Relaxed structures from a DFT study of a Si vacancy near the interface of SiO2 on the polar faces of 4H-SiC

They can include metastable forms and reference structures, such as a clean host or a free molecule. Learned potentials proposed many of the starting structures, and made any amorphous part.

A periodic cell (C91H8O63Si119, charge -3, net moment 1 μB), relaxed in r2SCAN:
281
Lattice="11.0972 0 0 -0.4268 11.089 0 -0.8096 0.6209 25.9901" pbc="T T T"
C 4.057 4.626 0.506
C 4.928 1.624 0.642
C 3.164 7.615 0.626
C 7.955 1.032 0.732
C 0.967 5.291 0.734
C 6.154 6.852 0.701
C 8.27 9.016 0.699
C 10.845 0.098 0.76
C 1.879 2.372 0.759
C 10.01 3.043 0.782
C 7.03 3.881 0.777
C 9.177 6.056 0.818
C 0.176 8.275 0.801
C 5.299 9.805 0.776
C 2.311 10.55 0.753
Si 3.619 2.887 1.247
Si 2.748 5.842 1.189
Si 5.738 5.119 1.314
Si 4.872 8.075 1.345
Si 7.027 10.311 1.284
Si 1.454 0.651 1.389
Si 6.594 2.166 1.358
Si 0.6 3.57 1.401
Si 8.732 4.309 1.411
Si 7.85 7.309 1.373
Si 1.886 8.806 1.354
Si 9.978 9.485 1.393
Si 4.03 11.031 1.369
Si 9.626 1.355 1.503
Si -0.233 6.573 1.455
C 2.746 5.832 3.121
C 6.588 2.14 3.228
C 3.615 2.888 3.159
C 5.727 5.102 3.198
C 7.871 7.307 3.239
C 4.871 8.06 3.211
C 1.898 8.795 3.226
C 7.029 10.302 3.184
C 4.029 11.024 3.234
C 1.462 0.656 3.256
C 9.598 1.375 3.324
C 0.611 3.601 3.265
C 8.732 4.345 3.268
C -0.229 6.559 3.294
C 9.993 9.505 3.259
Si 2.333 4.117 3.835
Si 4.444 6.331 3.84
Si 6.167 0.418 3.87
Si 3.179 1.167 3.865
Si 0.203 1.885 3.933
Si 8.294 2.622 3.912
Si 5.307 3.377 3.855
Si 10.434 4.836 3.933
Si 7.441 5.584 3.896
Si 1.489 7.06 3.874
Si 9.575 7.787 3.929
Si 6.586 8.559 3.858
Si 3.599 9.293 3.876
Si 0.611 10.012 3.894
Si 8.721 10.737 3.911
C 6.162 0.406 5.747
C 5.308 3.371 5.74
C 2.338 4.115 5.731
C 4.451 6.332 5.726
C 1.486 7.061 5.741
C 6.584 8.553 5.727
C 3.178 1.163 5.755
C 0.195 1.885 5.792
C 8.292 2.618 5.763
C 10.434 4.838 5.791
C 7.445 5.583 5.767
C 9.579 7.789 5.789
C 3.598 9.294 5.755
C 0.614 10.017 5.773
C 8.719 10.738 5.775
Si 1.472 0.655 6.409
Si 9.567 1.381 6.399
Si 6.587 2.128 6.388
Si 3.609 2.887 6.39
Si 0.627 3.625 6.398
Si 5.738 5.107 6.379
Si 2.755 5.841 6.397
Si 4.886 8.058 6.385
Si 1.896 8.778 6.406
Si 9.999 9.504 6.42
Si 7.008 10.258 6.408
Si 4.032 11.013 6.394
Si 8.729 4.362 6.485
Si -0.241 6.559 6.48
Si 7.873 7.303 6.468
C 5.733 5.102 8.243
C 7.765 7.409 8.248
C 1.477 0.661 8.291
C 9.592 1.344 8.258
C 6.544 2.108 8.258
C 3.608 2.877 8.282
C 0.643 3.614 8.258
C 8.695 4.187 8.271
C 2.779 5.817 8.284
C -0.1 6.596 8.262
C 4.849 8.057 8.27
C 1.898 8.812 8.286
C 10.007 9.512 8.286
C 7.006 10.299 8.289
C 4.024 11.013 8.283
Si 10.01 3.099 8.823
Si 7.02 3.847 8.812
Si 7.867 0.921 8.893
Si 4.875 1.64 8.921
Si 1.898 2.401 8.911
Si 4.05 4.608 8.902
Si 1.022 5.365 8.891
Si 6.197 6.841 8.868
Si 3.167 7.561 8.9
Si 0.175 8.241 8.887
Si 8.278 8.995 8.883
Si 5.308 9.773 8.903
Si 2.327 10.513 8.905
Si -0.67 11.23 8.895
C 10.062 3.086 10.694
C 6.967 3.85 10.672
C 7.874 0.934 10.816
C 1.909 2.408 10.825
C 4.037 4.61 10.819
C 1.059 5.342 10.82
C 9.168 6.164 10.776
C 6.151 6.838 10.784
C 3.183 7.571 10.821
C 0.201 8.315 10.793
C 8.289 9.073 10.796
C 5.305 9.789 10.822
C 2.328 10.53 10.804
C -0.665 11.273 10.796
C 4.876 1.65 10.859
Si 8.742 4.4 10.941
Si -0.253 6.579 11.349
Si 7.878 7.323 11.338
Si 1.469 0.678 11.397
Si 9.59 1.436 11.418
Si 6.605 2.181 11.418
Si 0.599 3.628 11.424
Si 5.773 5.099 11.362
Si 2.758 5.843 11.435
Si 4.896 8.06 11.442
Si 1.89 8.804 11.406
Si 10.009 9.543 11.379
Si 7.021 10.291 11.419
Si 3.6 2.905 11.476
Si 4.02 11.003 11.461
C 8.743 4.37 12.726
C 1.474 0.684 13.27
C 5.812 5.09 13.261
C -0.273 6.55 13.296
C 7.889 7.294 13.28
C 1.88 8.807 13.298
C 10.012 9.569 13.267
C 7.016 10.293 13.327
C 9.582 1.464 13.416
C 6.619 2.188 13.367
C 0.565 3.633 13.402
C 2.785 5.866 13.36
C 4.913 8.066 13.41
C 4.019 10.991 13.4
C 3.583 2.927 13.459
Si 7.643 5.453 13.734
Si 8.36 2.906 13.806
Si 10.189 4.81 13.787
Si 9.591 7.818 13.829
Si 6.171 0.444 13.941
Si 3.161 1.157 13.95
Si 5.351 3.422 13.939
Si 4.553 6.306 13.906
Si 1.421 7.08 13.888
Si 0.612 10.049 13.877
Si 8.726 10.793 13.913
Si 0.217 1.887 13.974
Si 2.245 4.202 14.021
Si 6.658 8.537 13.953
Si 3.556 9.227 14.017
C 8.715 4.41 15.074
H 1.285 7.159 15.341
O 9.532 7.957 15.477
O 0.671 10.214 15.539
O 6.055 0.454 15.574
O 2.957 1.041 15.596
O 5.506 3.621 15.591
O 4.777 6.17 15.556
O 6.977 8.59 15.607
O 8.732 10.542 15.562
O 0.416 1.665 15.658
O 2.009 4.476 15.663
O 3.333 8.965 15.659
Si 8.484 9.025 16.106
Si 1.527 0.555 16.201
H 8.693 4.437 16.161
Si 5.186 4.915 16.498
H 10.377 1.718 17.049
Si 6.206 0.767 17.123
Si 2.411 5.135 17.083
O 2.449 6.752 17.12
Si 3.078 8.252 17.095
O 7.424 1.808 17.329
O 3.893 4.577 17.423
O 6.279 5.281 17.641
O 4.869 1.47 17.74
O 8.756 8.98 17.687
O 4.535 8.188 17.793
O 1.222 11.512 17.816
O 10.006 1.542 17.929
O 6.064 10.433 17.87
O 2.091 9.104 18.071
O 1.51 4.591 18.325
Si 8.602 2.163 18.37
O 8.726 3.784 18.521
Si 5.575 9.082 18.622
O 8.95 6.497 18.697
Si 8.392 8.009 18.913
Si 1.482 10.337 18.921
O 6.78 8.085 19.036
Si 4.552 2.226 19.137
Si 5.875 5.049 19.226
O 2.989 2.607 19.295
O 5.483 3.495 19.419
Si 8.694 5.091 19.475
Si 1.88 3.719 19.647
H 4.83 5.948 19.705
O 0.073 10.031 19.653
O 8.169 1.462 19.77
O 4.859 9.561 19.981
O 7.217 5.246 20.12
O 0.519 3.018 20.187
O 2.511 10.683 20.154
O 4.975 1.173 20.282
O 9.047 8.604 20.256
O 9.786 4.883 20.645
Si 4.062 10.775 20.663
Si 10.093 9.699 20.81
O 2.43 4.662 20.879
Si 8.667 1.174 21.274
Si -0.524 3.617 21.29
O 9.254 10.994 21.305
O 9.522 2.483 21.721
O 1.042 6.701 21.753
O -0.241 9.02 22.068
O 7.344 0.939 22.198
Si 1.651 5.255 22.182
O 4.518 10.68 22.215
O 0.407 4.223 22.49
Si 0.185 7.636 22.767
Si 5.621 11.53 23.071
O 9.958 6.792 23.206
O 2.531 5.514 23.509
O 5.214 1.578 23.824
O 1.142 7.916 24.041
O 8.845 4.448 24.089
O 4.085 3.694 24.213
O 9.761 2.021 24.314
O 5.071 5.985 24.304
O 3.929 8.173 24.267
O 6.662 8.246 24.273
O 2.376 10.106 24.327
O 8.701 10.371 24.326
O 6.163 10.649 24.291
O -0.005 11.233 24.325
O 2.622 1.566 24.355
Si 9.584 5.871 24.485
Si 3.673 5.171 24.626
Si 4.067 2.201 24.761
Si 5.314 7.505 24.835
Si 2.438 8.555 24.782
Si 7.311 9.664 24.848
Si 1.493 11.31 24.913
Si 9.629 11.617 24.899
Si 8.799 3.115 25.056
O 7.442 2.138 25.315
O -0.096 5.675 25.284
O 8.526 6.745 25.351
H 0.985 3.008 25.655
H 6.257 4.493 25.674
H -0.657 8.847 25.697
H 4.456 10.437 25.674

A periodic cell (C91H8O63Si119, charge -2), relaxed in r2SCAN:
281
Lattice="11.0972 0 0 -0.4268 11.089 0 -0.8096 0.6209 25.9901" pbc="T T T"
C 4.053 4.601 0.521
C 3.16 7.588 0.639
C 7.952 1.005 0.746
C 4.924 1.601 0.658
C 0.962 5.266 0.747
C 6.15 6.825 0.714
C 8.264 8.988 0.709
C 10.838 0.073 0.774
C 1.873 2.346 0.773
C 10.005 3.017 0.8
C 7.026 3.854 0.796
C 9.173 6.029 0.834
C 0.171 8.246 0.816
C 5.295 9.778 0.783
C 2.306 10.522 0.765
Si 2.743 5.817 1.198
Si 3.614 2.862 1.254
Si 5.734 5.094 1.325
Si 7.023 10.282 1.288
Si 1.448 0.623 1.396
Si 6.591 2.139 1.372
Si 0.594 3.545 1.412
Si 8.728 4.282 1.424
Si 7.845 7.281 1.383
Si 4.868 8.048 1.352
Si 1.881 8.778 1.362
Si 9.972 9.456 1.398
Si 4.024 11.003 1.374
Si 9.62 1.329 1.517
Si -0.238 6.544 1.469
C 2.739 5.804 3.134
C 3.609 2.859 3.169
C 5.724 5.074 3.216
C 4.865 8.031 3.222
C 1.891 8.764 3.238
C 7.023 10.268 3.192
C 4.023 10.993 3.243
C 1.456 0.626 3.266
C 9.588 1.348 3.346
C 6.588 2.111 3.251
C 0.603 3.574 3.283
C 8.726 4.317 3.289
C -0.236 6.527 3.313
C 7.865 7.274 3.256
C 9.987 9.473 3.269
Si 2.329 4.089 3.84
Si 4.436 6.302 3.846
Si 6.162 0.382 3.872
Si 3.174 1.136 3.868
Si 0.2 1.854 3.937
Si 8.291 2.602 3.936
Si 5.3 3.347 3.86
Si 7.438 5.553 3.913
Si 1.481 7.03 3.885
Si 9.569 7.756 3.938
Si 6.58 8.525 3.866
Si 3.592 9.261 3.883
Si 0.605 9.98 3.9
Si 8.714 10.702 3.913
Si 10.425 4.807 3.951
C 5.3 3.338 5.747
C 2.333 4.086 5.738
C 4.44 6.301 5.735
C 6.578 8.513 5.74
C 6.157 0.363 5.75
C 3.173 1.129 5.761
C 0.192 1.851 5.799
C 8.291 2.603 5.815
C 10.422 4.805 5.825
C 7.441 5.547 5.8
C 1.475 7.027 5.757
C 9.571 7.753 5.801
C 3.589 9.257 5.766
C 0.606 9.983 5.784
C 8.71 10.698 5.779
Si 1.469 0.619 6.411
Si 9.568 1.333 6.388
Si 6.57 2.082 6.377
Si 3.6 2.853 6.391
Si 0.631 3.59 6.397
Si 5.72 5.076 6.377
Si 2.745 5.81 6.406
Si 4.877 8.024 6.394
Si 1.887 8.744 6.418
Si 9.994 9.465 6.426
Si 7.002 10.215 6.411
Si 4.023 10.975 6.395
Si 8.726 4.347 6.529
Si -0.245 6.531 6.498
Si 7.866 7.274 6.484
C 9.588 1.272 8.242
C 6.522 2.036 8.241
C 5.709 5.069 8.241
C 1.474 0.624 8.294
C 3.601 2.844 8.284
C 0.648 3.576 8.258
C 2.761 5.786 8.298
C -0.143 6.541 8.288
C 7.78 7.338 8.271
C 4.844 8.017 8.282
C 1.882 8.768 8.303
C 10.001 9.461 8.296
C 7.003 10.242 8.295
C 4.012 10.967 8.286
C 8.681 4.123 8.399
Si 10.074 2.961 8.806
Si 6.902 3.754 8.791
Si 7.86 0.861 8.885
Si 4.846 1.59 8.919
Si 1.902 2.361 8.916
Si 4.026 4.578 8.912
Si 1.007 5.34 8.91
Si 6.197 6.811 8.883
Si 3.16 7.529 8.915
Si 0.157 8.186 8.906
Si 8.277 8.934 8.898
Si 5.3 9.734 8.911
Si 2.317 10.471 8.912
Si -0.663 11.169 8.894
Si 8.739 4.385 10.318
C 6.959 3.829 10.642
C 10.059 3.067 10.669
C 7.876 0.9 10.793
C 4.864 1.63 10.846
C 1.904 2.392 10.826
C 4.034 4.595 10.826
C 1.053 5.326 10.845
C 6.152 6.821 10.802
C 3.181 7.555 10.835
C 0.165 8.254 10.82
C 8.297 8.999 10.816
C 5.303 9.771 10.828
C 2.317 10.503 10.809
C -0.664 11.242 10.786
C 9.093 5.835 11.295
Si 1.467 0.662 11.399
Si 9.594 1.416 11.378
Si 6.598 2.16 11.372
Si 0.593 3.614 11.428
Si 5.774 5.085 11.361
Si 7.857 7.27 11.443
Si 1.878 8.779 11.423
Si 10.005 9.52 11.397
Si 7.022 10.259 11.422
Si 3.597 2.893 11.481
Si 2.76 5.834 11.456
Si -0.251 6.526 11.461
Si 4.895 8.052 11.462
Si 4.015 10.988 11.468
C 8.862 4.843 12.552
C 1.479 0.709 13.268
C 9.589 1.53 13.341
C 6.646 2.25 13.289
C 5.829 5.122 13.25
C 1.895 8.841 13.309
C 10.015 9.613 13.279
C 7.019 10.338 13.325
C 0.572 3.664 13.396
C 2.801 5.889 13.376
C -0.22 6.622 13.391
C 7.873 7.378 13.362
C 4.921 8.096 13.428
C 4.035 11.026 13.403
C 3.597 2.948 13.461
Si 8.39 3.022 13.56
Si 7.639 5.55 13.738
Si 10.239 4.895 13.791
Si 6.194 0.505 13.925
Si 5.374 3.457 13.922
Si 4.57 6.332 13.915
Si 1.471 7.131 13.943
Si 9.602 7.881 13.887
Si 0.621 10.08 13.886
Si 8.724 10.856 13.902
Si 3.168 1.183 13.957
Si 0.222 1.921 13.962
Si 2.257 4.227 14.032
Si 6.649 8.61 14.004
Si 3.569 9.264 14.033
C 8.71 4.381 14.895
H 1.37 7.22 15.393
O 9.53 8.039 15.524
O 0.672 10.239 15.543
O 6.079 0.555 15.552
O 2.948 1.07 15.598
O 0.403 1.683 15.64
O 5.557 3.639 15.569
O 4.808 6.179 15.555
O 6.972 8.694 15.65
O 8.74 10.628 15.552
O 1.999 4.506 15.666
O 3.344 8.998 15.668
H 8.633 4.204 15.963
Si 8.486 9.124 16.14
Si 1.519 0.581 16.208
Si 5.209 4.917 16.494
Si 6.22 0.828 17.117
H 10.373 1.745 17.057
Si 2.43 5.15 17.092
O 2.494 6.766 17.137
Si 3.09 8.28 17.109
O 7.442 1.86 17.337
O 3.907 4.56 17.394
O 6.297 5.29 17.633
O 4.883 1.527 17.735
O 8.774 9.074 17.715
O 1.642 0.445 17.82
O 4.55 8.231 17.793
O 6.067 10.481 17.84
O 10.016 1.57 17.942
O 2.087 9.126 18.07
O 1.53 4.613 18.332
Si 8.617 2.205 18.386
O 8.752 3.83 18.504
Si 5.595 9.132 18.609
O 8.973 6.551 18.686
Si 8.411 8.062 18.917
Si 1.487 10.36 18.93
O 6.798 8.128 19.01
Si 4.564 2.265 19.144
Si 5.895 5.084 19.226
O 2.998 2.631 19.304
O 5.489 3.537 19.435
Si 8.72 5.14 19.461
Si 1.889 3.74 19.66
H 4.85 5.994 19.683
O 0.089 10.053 19.679
O 8.18 1.507 19.784
O 4.893 9.607 19.973
O 7.241 5.29 20.107
O 2.532 10.71 20.144
O 0.523 3.042 20.192
O 4.994 1.206 20.28
O 9.049 8.64 20.273
O 9.804 4.918 20.636
Si 4.081 10.809 20.658
Si -0.996 9.727 20.833
O 2.436 4.684 20.891
Si 8.675 1.207 21.289
Si -0.52 3.648 21.292
O 9.269 11.031 21.319
O 9.522 2.522 21.735
O 1.042 6.72 21.767
O -0.252 9.031 22.094
O 7.355 0.958 22.214
Si 1.654 5.274 22.193
O 4.524 10.705 22.213
O 0.408 4.246 22.498
Si 0.173 7.641 22.782
Si 5.632 11.534 23.08
O 9.951 6.784 23.222
O 2.531 5.525 23.524
O 5.227 1.572 23.852
O 8.842 4.428 24.108
O 1.123 7.908 24.066
O 4.057 3.673 24.223
O 9.758 1.998 24.326
O 5.075 5.954 24.325
O 3.924 8.141 24.281
O 6.658 8.221 24.286
O 2.383 10.082 24.341
O 8.702 10.343 24.34
O 6.167 10.63 24.288
O -0.007 11.208 24.341
O 2.622 1.539 24.37
Si 9.582 5.854 24.495
Si 3.667 5.154 24.636
Si 4.063 2.182 24.773
Si 5.312 7.477 24.846
Si 2.433 8.53 24.792
Si 7.307 9.64 24.852
Si 1.492 11.282 24.921
Si 9.625 11.592 24.908
Si 8.798 3.092 25.067
O 7.443 2.111 25.334
O -0.1 5.649 25.299
O 8.523 6.721 25.369
H 0.976 2.984 25.668
H 6.253 4.466 25.692
H -0.662 8.811 25.712
H 4.453 10.408 25.682

A periodic cell (C91H8O63Si119, charge -2), relaxed in r2SCAN:
281
Lattice="11.0972 0 0 -0.4268 11.089 0 -0.8096 0.6209 25.9901" pbc="T T T"
C 4.054 4.616 0.511
C 4.924 1.614 0.645
C 3.162 7.605 0.633
C 7.954 1.02 0.736
C 0.965 5.281 0.738
C 6.152 6.842 0.706
C 8.268 9.005 0.704
C 10.843 0.086 0.764
C 1.876 2.361 0.762
C 10.007 3.032 0.786
C 7.027 3.87 0.78
C 9.175 6.045 0.822
C 0.174 8.264 0.808
C 5.297 9.794 0.781
C 2.309 10.538 0.759
Si 3.616 2.877 1.245
Si 2.745 5.833 1.19
Si 5.734 5.109 1.312
Si 4.871 8.065 1.347
Si 7.025 10.299 1.284
Si 1.451 0.639 1.389
Si 6.59 2.155 1.355
Si 0.597 3.559 1.399
Si 8.73 4.298 1.408
Si 7.848 7.299 1.372
Si 1.885 8.795 1.357
Si 9.975 9.473 1.393
Si 4.027 11.021 1.368
Si 9.624 1.343 1.502
Si -0.235 6.562 1.456
C 2.741 5.823 3.13
C 6.585 2.128 3.23
C 3.612 2.877 3.162
C 5.723 5.091 3.201
C 7.869 7.295 3.245
C 4.871 8.05 3.22
C 1.895 8.782 3.236
C 7.027 10.288 3.192
C 4.026 11.013 3.238
C 1.46 0.645 3.26
C 9.596 1.362 3.326
C 0.608 3.589 3.267
C 8.728 4.333 3.269
C -0.233 6.548 3.301
C 9.991 9.492 3.267
Si 2.331 4.106 3.834
Si 4.441 6.32 3.839
Si 6.164 0.406 3.868
Si 3.177 1.156 3.863
Si 0.201 1.874 3.93
Si 8.29 2.608 3.904
Si 5.304 3.366 3.852
Si 10.432 4.823 3.927
Si 7.436 5.571 3.89
Si 1.482 7.048 3.878
Si 9.572 7.774 3.928
Si 6.587 8.545 3.861
Si 3.597 9.283 3.877
Si 0.608 10.002 3.895
Si 8.719 10.726 3.911
C 6.16 0.393 5.749
C 5.306 3.361 5.741
C 2.337 4.106 5.733
C 4.446 6.324 5.73
C 6.586 8.537 5.747
C 3.176 1.153 5.757
C 0.194 1.875 5.793
C 8.288 2.603 5.758
C 10.431 4.824 5.792
C 7.44 5.569 5.768
C 1.476 7.049 5.762
C 9.575 7.774 5.803
C 3.595 9.283 5.76
C 0.61 10.007 5.779
C 8.717 10.726 5.779
Si 1.471 0.648 6.409
Si 9.566 1.371 6.394
Si 6.583 2.116 6.383
Si 3.607 2.877 6.39
Si 0.629 3.613 6.395
Si 5.729 5.096 6.375
Si 2.753 5.828 6.399
Si 4.879 8.048 6.387
Si 1.894 8.773 6.408
Si 9.998 9.498 6.422
Si 7.007 10.251 6.408
Si 4.029 11.005 6.394
Si 8.723 4.34 6.465
Si -0.251 6.538 6.471
Si 7.87 7.28 6.458
C 5.724 5.099 8.243
C 1.476 0.656 8.292
C 9.589 1.343 8.255
C 6.545 2.102 8.255
C 3.606 2.872 8.283
C 0.645 3.609 8.258
C 8.693 4.188 8.254
C 2.776 5.816 8.288
C -0.089 6.587 8.289
C 7.748 7.407 8.274
C 4.849 8.055 8.273
C 1.897 8.802 8.29
C 10.005 9.507 8.293
C 7.005 10.288 8.29
C 4.022 11.007 8.285
Si 10.015 3.095 8.816
Si 7.011 3.843 8.803
Si 7.867 0.919 8.895
Si 4.873 1.637 8.924
Si 1.9 2.393 8.915
Si 4.045 4.599 8.909
Si 1.041 5.34 8.914
Si 6.165 6.828 8.89
Si 3.166 7.557 8.912
Si 0.179 8.259 8.912
Si 8.284 9.014 8.909
Si 5.304 9.773 8.912
Si 2.326 10.512 8.912
Si -0.669 11.235 8.899
C 10.063 3.098 10.685
C 6.969 3.861 10.662
C 9.179 6.205 10.71
C 7.876 0.943 10.813
C 1.911 2.415 10.826
C 4.037 4.615 10.822
C 1.062 5.348 10.829
C 6.151 6.845 10.792
C 3.186 7.577 10.828
C 0.207 8.331 10.803
C 8.291 9.09 10.804
C 5.307 9.796 10.826
C 2.331 10.538 10.807
C -0.663 11.284 10.796
C 4.877 1.658 10.858
Si 8.745 4.417 10.889
Si 7.877 7.342 11.339
Si 1.472 0.687 11.403
Si 9.591 1.447 11.416
Si 6.606 2.191 11.414
Si 0.601 3.632 11.432
Si 5.773 5.105 11.368
Si 2.764 5.85 11.448
Si -0.243 6.596 11.352
Si 1.899 8.817 11.419
Si 10.013 9.561 11.392
Si 7.018 10.307 11.429
Si 3.602 2.911 11.484
Si 4.897 8.071 11.456
Si 4.023 11.013 11.469
C 8.759 4.438 12.688
C 1.477 0.699 13.272
C 5.816 5.105 13.259
C -0.268 6.573 13.288
C 7.894 7.317 13.271
C 1.885 8.823 13.304
C 10.016 9.59 13.271
C 7.018 10.313 13.329
C 9.584 1.486 13.405
C 6.625 2.21 13.354
C 0.568 3.648 13.399
C 2.789 5.879 13.366
C 4.917 8.08 13.413
C 4.024 11.008 13.404
C 3.587 2.941 13.462
Si 7.644 5.482 13.721
Si 8.365 2.935 13.767
Si 10.2 4.836 13.774
Si 9.595 7.84 13.83
Si 6.176 0.466 13.946
Si 5.357 3.439 13.943
Si 4.559 6.321 13.914
Si 1.427 7.097 13.893
Si 0.617 10.066 13.886
Si 8.727 10.814 13.917
Si 3.164 1.172 13.959
Si 0.22 1.903 13.979
Si 2.248 4.215 14.03
Si 6.66 8.558 13.955
Si 3.561 9.243 14.029
C 8.718 4.425 15.032
H 1.273 7.167 15.344
O 9.535 7.971 15.473
O 0.672 10.23 15.543
O 6.06 0.483 15.572
O 2.955 1.055 15.6
O 5.521 3.637 15.589
O 4.79 6.181 15.556
O 6.985 8.601 15.602
O 8.735 10.557 15.561
O 0.416 1.677 15.656
O 2.002 4.49 15.664
O 3.336 8.976 15.663
H 8.688 4.426 16.12
Si 8.49 9.04 16.113
Si 1.527 0.569 16.212
Si 5.193 4.927 16.504
Si 6.214 0.779 17.129
H 10.381 1.737 17.067
Si 2.412 5.146 17.088
O 2.453 6.763 17.11
Si 3.08 8.263 17.104
O 7.433 1.818 17.331
O 3.893 4.582 17.414
O 6.282 5.295 17.645
O 4.875 1.476 17.747
O 8.764 8.988 17.688
O 1.648 0.435 17.823
O 4.539 8.197 17.795
O 10.01 1.55 17.944
O 6.074 10.436 17.854
O 2.09 9.116 18.071
O 1.513 4.602 18.328
Si 8.605 2.173 18.382
O 8.728 3.795 18.52
Si 5.582 9.093 18.621
O 8.956 6.505 18.696
Si 8.397 8.016 18.917
Si 1.483 10.347 18.93
O 6.785 8.093 19.031
Si 4.556 2.237 19.143
Si 5.881 5.061 19.233
O 2.992 2.618 19.291
O 5.488 3.506 19.416
Si 8.7 5.101 19.478
Si 1.883 3.726 19.652
H 4.833 5.958 19.708
O 0.076 10.039 19.661
O 8.166 1.471 19.779
O 4.87 9.582 19.976
O 7.223 5.258 20.124
O 0.521 3.024 20.188
O 2.516 10.692 20.157
O 4.975 1.189 20.294
O 9.05 8.613 20.259
O 9.791 4.889 20.648
Si 4.067 10.787 20.665
Si -1.002 9.706 20.817
O 2.432 4.668 20.883
Si 8.668 1.18 21.281
Si -0.522 3.622 21.292
O 9.256 11.001 21.312
O 9.523 2.491 21.727
O 1.043 6.705 21.758
O -0.244 9.023 22.076
O 7.348 0.943 22.21
Si 1.651 5.259 22.185
O 4.521 10.682 22.217
O 0.408 4.227 22.494
Si 0.182 7.637 22.77
Si 5.624 11.527 23.076
O 9.956 6.788 23.211
O 2.53 5.517 23.515
O 5.217 1.571 23.837
O 8.842 4.441 24.097
O 1.133 7.912 24.051
O 4.076 3.685 24.217
O 9.762 2.011 24.318
O 5.073 5.972 24.314
O 3.927 8.16 24.274
O 6.662 8.234 24.28
O 2.382 10.097 24.335
O 8.701 10.357 24.332
O 6.162 10.639 24.295
O -0.006 11.218 24.332
O 2.618 1.557 24.361
Si 9.584 5.864 24.485
Si 3.67 5.164 24.626
Si 4.063 2.192 24.762
Si 5.313 7.494 24.837
Si 2.436 8.544 24.784
Si 7.309 9.654 24.848
Si 1.492 11.298 24.914
Si 9.627 11.605 24.899
Si 8.799 3.105 25.055
O 7.444 2.124 25.321
O -0.097 5.663 25.29
O 8.53 6.74 25.357
H 0.982 2.995 25.657
H 6.253 4.483 25.676
H -0.658 8.836 25.704
H 4.456 10.425 25.679
